Relaxed structures: bilayer Li3TeO3(OH)

The layers stand free in vacuum.

One layer alone (2 H, 6 Li, 8 O and 2 Te atoms), relaxed in r2SCAN+rVV10:
18
Lattice="5.3986 0 0 0 6.2754 0 0 0 25.92" pbc="T T F"
H 1.61 1.569 13.277
Te 3.548 4.707 14.025
O 1.752 1.569 14.225
O 4.392 3.293 14.888
O 1.92 4.707 14.92
O 4.392 6.12 14.888
Li 0.91 0.092 15.049
Li 3.459 1.569 15.001
Li 0.91 3.046 15.049
Li 4.376 3.229 16.89
Li 1.828 4.707 16.937
Li 4.376 6.184 16.89
O 3.366 1.569 17.02
O 0.894 0.155 17.052
O 0.894 2.983 17.052
O 3.534 4.707 17.715
Te 1.738 1.569 17.915
H 3.675 4.707 18.663
